Relaxed structures from a DFT study of these cases:
- HfCl4 adsorbed on a full inhibitor layer of butanethiol (bound by BuSH → C4H9S* + ½ H2; 5.4 per nm²) on bare Pt(111)
- the reaction [C4H9S]* + HfCl4 → Cl* + [C4H9S]HfCl3 at a full inhibitor layer of butanethiol (bound by BuSH → C4H9S* + ½ H2; 5.4 per nm²) on bare Pt(111)
- HfCl4 adsorbed on a full inhibitor layer of butanethiol (bound by BuSH → C4H9S* + ½ H2; 5.4 per nm²), less one molecule per cell, on bare Pt(111)
- the reaction HfCl4 → HfCl3* + Cl* at a full inhibitor layer of butanethiol (bound by BuSH → C4H9S* + ½ H2; 5.4 per nm²), less one molecule per cell, on bare Pt(111)
- the reaction [C4H9S]* + HfCl4 → Cl* + [C4H9S]HfCl3 at a full inhibitor layer of butanethiol (bound by BuSH → C4H9S* + ½ H2; 5.4 per nm²), less one molecule per cell, on bare Pt(111)

They can include metastable forms and reference structures, such as a clean host or a free molecule. Learned potentials proposed many of the starting structures, and made any amorphous part.

A slab (C28ClH63Pt100S7), relaxed in r2SCAN+rVV10 with the first 50 atoms held:
199
Lattice="13.878 0 0 -6.939 12.0187 0 0 0 30" pbc="T T F"
Pt 0 1.602 6
Pt 2.776 1.602 6
Pt 5.551 1.602 6
Pt 8.327 1.602 6
Pt 11.102 1.602 6
Pt -1.388 4.006 6
Pt 1.388 4.006 6
Pt 4.163 4.006 6
Pt 6.939 4.006 6
Pt 9.715 4.006 6
Pt -2.776 6.41 6
Pt 0 6.41 6
Pt 2.776 6.41 6
Pt 5.551 6.41 6
Pt 8.327 6.41 6
Pt -4.163 8.814 6
Pt -1.388 8.814 6
Pt 1.388 8.814 6
Pt 4.163 8.814 6
Pt 6.939 8.814 6
Pt -5.551 11.217 6
Pt -2.776 11.217 6
Pt 0 11.217 6
Pt 2.776 11.217 6
Pt 5.551 11.217 6
Pt 1.388 0.801 8.266
Pt 4.163 0.801 8.266
Pt 6.939 0.801 8.266
Pt 9.715 0.801 8.266
Pt 12.49 0.801 8.266
Pt 0 3.205 8.266
Pt 2.776 3.205 8.266
Pt 5.551 3.205 8.266
Pt 8.327 3.205 8.266
Pt 11.102 3.205 8.266
Pt -1.388 5.609 8.266
Pt 1.388 5.609 8.266
Pt 4.163 5.609 8.266
Pt 6.939 5.609 8.266
Pt 9.715 5.609 8.266
Pt -2.776 8.012 8.266
Pt 0 8.012 8.266
Pt 2.776 8.012 8.266
Pt 5.551 8.012 8.266
Pt 8.327 8.012 8.266
Pt -4.163 10.416 8.266
Pt -1.388 10.416 8.266
Pt 1.388 10.416 8.266
Pt 4.163 10.416 8.266
Pt 6.939 10.416 8.266
Pt 2.8 0.004 10.498
Pt -1.332 2.367 10.466
Pt 4.179 2.384 10.493
Pt 7.005 2.387 10.517
Pt 9.713 2.446 10.541
Pt -2.731 4.802 10.513
Pt 0.064 4.768 10.479
Pt 2.81 4.79 10.518
Pt 5.591 4.789 10.474
Pt -4.134 7.183 10.52
Pt 1.419 7.185 10.482
Pt 6.957 7.193 10.498
Pt -2.752 9.638 10.55
Pt 0.015 9.562 10.502
Pt 8.336 9.582 10.491
Pt -6.916 12.011 10.503
Pt -1.359 11.983 10.512
Pt 1.384 11.978 10.547
Pt 4.175 11.982 10.494
Pt 8.369 4.842 10.586
Pt -1.417 7.216 10.61
Pt 4.154 7.227 10.6
Pt 2.833 9.635 10.586
Pt 5.6 9.597 10.623
Pt 1.437 2.39 10.704
Pt 5.641 1.593 12.695
Pt 11.159 1.579 12.66
Pt -1.253 3.917 12.684
Pt 4.301 3.957 12.748
Pt 0.088 6.311 12.743
Pt -4.083 8.747 12.716
Pt 1.456 8.701 12.722
Pt -5.503 11.131 12.702
Pt 6.991 3.965 12.814
Pt 5.619 6.321 12.768
Pt -0.01 11.09 12.828
Pt 5.596 11.137 12.845
Pt -2.787 11.153 12.847
Pt 0.147 1.557 12.93
Pt 8.348 1.587 12.884
Pt 9.8 3.91 12.904
Pt 2.907 6.367 12.884
Pt 8.375 6.355 12.887
Pt -1.317 8.635 12.943
Pt 6.939 8.76 12.885
Pt 2.799 11.152 12.891
Pt 2.87 1.583 12.957
Pt 1.51 3.923 12.976
Pt -2.641 6.314 12.953
Pt 4.199 8.759 12.992
S 12.894 0.519 14.605
S 8.815 0.263 14.681
S 10.429 5.107 14.74
S 1.987 5.337 14.72
S 7.59 7.54 14.715
S -0.803 9.937 14.742
S 3.522 0.349 14.761
H -1.392 3.79 14.868
H 4.014 4.06 15.027
H 5.868 0.778 15.139
H -4.71 9.356 15.089
H 1.493 9.231 15.212
Cl 4.224 9.051 15.311
H 10.726 1.542 15.478
H -5.921 11.464 15.471
H 4.864 2.157 15.611
C -2.081 4.248 15.601
C 4.96 1.071 15.672
C 3.356 4.611 15.719
H 4.369 6.492 15.731
C 8.702 8.603 15.735
C 0.54 9.182 15.749
C 9.847 1.094 15.936
H -0.845 5.957 15.949
H -3.324 7.549 15.926
H 0.272 8.127 15.868
C 6.956 11.657 15.862
H 8.871 2.996 16.03
H 6.424 10.709 15.992
H 11.315 3.433 16.144
H 6.097 4.872 16.27
H 2.88 3.89 16.394
C 4.123 5.699 16.443
H 7.976 9.112 16.38
C -1.322 5.163 16.537
H 10.174 0.278 16.593
H 0.368 3.844 16.583
C -4.136 7.89 16.574
C 8.994 2.116 16.673
H 7.983 1.721 16.833
H 0.892 10.952 16.907
H 0.62 1.373 16.976
C 0.027 0.464 17.134
C 4.985 0.585 17.112
C 5.422 5.199 17.072
H 9.313 7.002 17.053
H -3.222 9.746 17.129
C 0.618 9.906 17.085
H -2.071 11.516 17.13
H -2.011 5.644 17.238
H 3.489 6.161 17.208
C -0.262 4.377 17.305
H 6.209 7.198 17.288
H 12.883 0.798 17.357
H 5.991 0.78 17.508
H 2.595 9.185 17.526
H 2.954 1.093 17.616
H 1.111 6.021 17.573
C -3.581 8.841 17.633
H -0.37 9.921 17.559
H 5.232 4.321 17.703
H -1.618 7.937 17.81
H 10.669 2.685 17.921
H -0.75 3.606 17.913
H 9.079 4.608 17.908
C 6.077 6.301 17.897
C 3.959 1.237 18.028
H 4.131 2.319 18.045
C 9.591 2.513 18.022
C 1.627 9.265 18.032
H -5.335 11.414 18.137
C 0.597 5.273 18.183
H 7.055 5.998 18.276
H 1.309 8.24 18.254
H -4.394 9.156 18.297
C -6.372 11.708 18.331
H 6.938 10.777 18.442
C -2.455 8.225 18.451
C 8.926 3.761 18.583
H 9.489 1.676 18.722
H 7.847 3.617 18.684
H 1.357 4.703 18.724
H 5.451 6.569 18.752
H -0.011 5.805 18.92
H -2.796 7.326 18.973
H 2.131 11.067 19.124
H -2.076 8.922 19.202
C 1.769 10.055 19.325
C 4.038 0.674 19.44
H -3.144 11.627 19.449
H 1.013 1.454 19.504
C 0.478 0.507 19.612
H 9.323 4.03 19.564
H 13.315 0.742 19.848
H 5.05 0.783 19.842
H 0.809 10.145 19.84
H 2.473 9.581 20.011
H 3.353 1.178 20.122
H -6.033 11.995 20.464

A molecule (C4Cl3H9HfS), relaxed in r2SCAN+rVV10:
18
C4Cl3H9HfS
C -1.106 0.684 2.291
C -0.533 -0.608 1.723
C -0.727 -0.755 0.217
C -0.138 0.379 -0.607
S 1.681 0.591 -0.328
H -0.57 1.561 1.922
H -2.16 0.8 2.028
H -1.032 0.698 3.379
H -1.005 -1.465 2.209
H 0.533 -0.672 1.956
H -0.297 -1.7 -0.124
H -1.799 -0.792 -0.012
H -0.591 1.344 -0.383
H -0.36 0.196 -1.672
Hf 1.944 0.059 -2.616
Cl 1.064 -2.048 -3.034
Cl 0.885 1.656 -3.926
Cl 4.211 0.074 -3.023
